Relaxed surfaces of MgTa4C5 (I4/m)

Miller indices refer to the conventional cell with roughly a = 7.0 Å, c = 4.5 Å. A slab's termination, or an adsorbate's site, needn't be the most stable one. Unless it was free, the lattice is the bulk crystal's, which may come from another functional.

A (001) slab (25 C, 5 Mg and 20 Ta atoms), relaxed in r2SCAN:
50
Lattice="7.0587 0 0 0 7.0587 0 0 0 23.7909" pbc="T T F"
Mg 0 0 7.352
C 4.88 0.712 7.446
C 0.712 2.178 7.446
C 3.529 3.529 7.365
C 6.347 4.88 7.446
C 2.178 6.347 7.446
Ta 2.822 1.416 7.601
Ta 5.643 2.822 7.601
Ta 1.416 4.237 7.601
Ta 4.237 5.643 7.601
C 2.814 1.391 9.64
C 5.668 2.814 9.64
C 1.391 4.245 9.64
C 4.245 5.668 9.64
C 0 0 9.687
Ta 5.005 0.702 9.73
Ta 0.702 2.053 9.73
Mg 3.529 3.529 9.687
Ta 6.357 5.005 9.73
Ta 2.053 6.357 9.73
Mg 0 0 11.895
C 4.9 0.704 11.895
Ta 2.782 1.437 11.895
C 0.704 2.158 11.895
Ta 5.621 2.782 11.895
C 3.529 3.529 11.895
Ta 1.437 4.277 11.895
C 6.355 4.9 11.895
Ta 4.277 5.621 11.895
C 2.158 6.355 11.895
C 0 0 14.104
Ta 5.005 0.702 14.061
Ta 0.702 2.053 14.061
Mg 3.529 3.529 14.104
Ta 6.357 5.005 14.061
Ta 2.053 6.357 14.061
C 2.814 1.391 14.151
C 5.668 2.814 14.151
C 1.391 4.245 14.151
C 4.245 5.668 14.151
Ta 2.822 1.416 16.19
Ta 5.643 2.822 16.19
Ta 1.416 4.237 16.19
Ta 4.237 5.643 16.19
C 4.88 0.712 16.345
C 0.712 2.178 16.345
C 6.347 4.88 16.345
C 2.178 6.347 16.345
Mg 0 0 16.439
C 3.529 3.529 16.426

A (310) slab (25 C, 5 Mg and 20 Ta atoms), relaxed in r2SCAN:
50
Lattice="4.4454 0 0 2.2227 11.1608 0 0 0 23.8966" pbc="T T F"
C 2.223 4.469 7.374
Mg 4.446 8.935 7.391
C 2.223 0.076 7.486
C 4.446 2.232 7.485
C 4.446 6.633 7.502
C 2.223 8.935 7.499
Ta 2.223 2.246 7.643
Ta 2.223 6.704 7.629
Ta 2.223 11.139 7.589
Ta 4.445 4.468 7.655
C 4.446 0.006 9.639
C 2.223 2.218 9.686
Mg 2.223 4.484 9.727
C 4.445 4.462 9.689
C 2.223 6.731 9.689
Ta 4.446 6.768 9.719
Ta 2.223 8.954 9.738
Ta 4.445 2.238 9.78
C 4.445 8.916 9.753
Ta 4.446 11.086 9.799
Mg 0 0 11.948
C 2.223 0 11.948
Ta 2.223 2.246 11.892
Ta 4.445 4.501 11.948
Ta 2.223 6.659 11.948
C 4.446 6.704 11.937
C 2.223 8.899 11.943
C 4.445 2.261 11.954
C 2.223 4.456 11.96
Ta 4.446 8.915 12.005
Ta 2.223 0.075 14.097
C 2.223 2.245 14.143
Ta 2.223 8.923 14.117
Ta 4.445 2.206 14.158
Ta 2.223 4.393 14.177
C 4.446 4.43 14.208
C 2.223 6.699 14.207
Mg 4.446 6.677 14.169
C 4.445 8.943 14.21
C 2.223 11.155 14.257
Ta 2.223 6.693 16.242
Ta 4.445 0.022 16.308
Ta 4.446 4.457 16.268
Ta 4.446 8.914 16.254
C 4.445 2.226 16.398
C 2.223 4.528 16.395
C 2.223 8.928 16.411
C 4.445 11.085 16.411
Mg 2.223 2.226 16.506
C 4.445 6.692 16.523
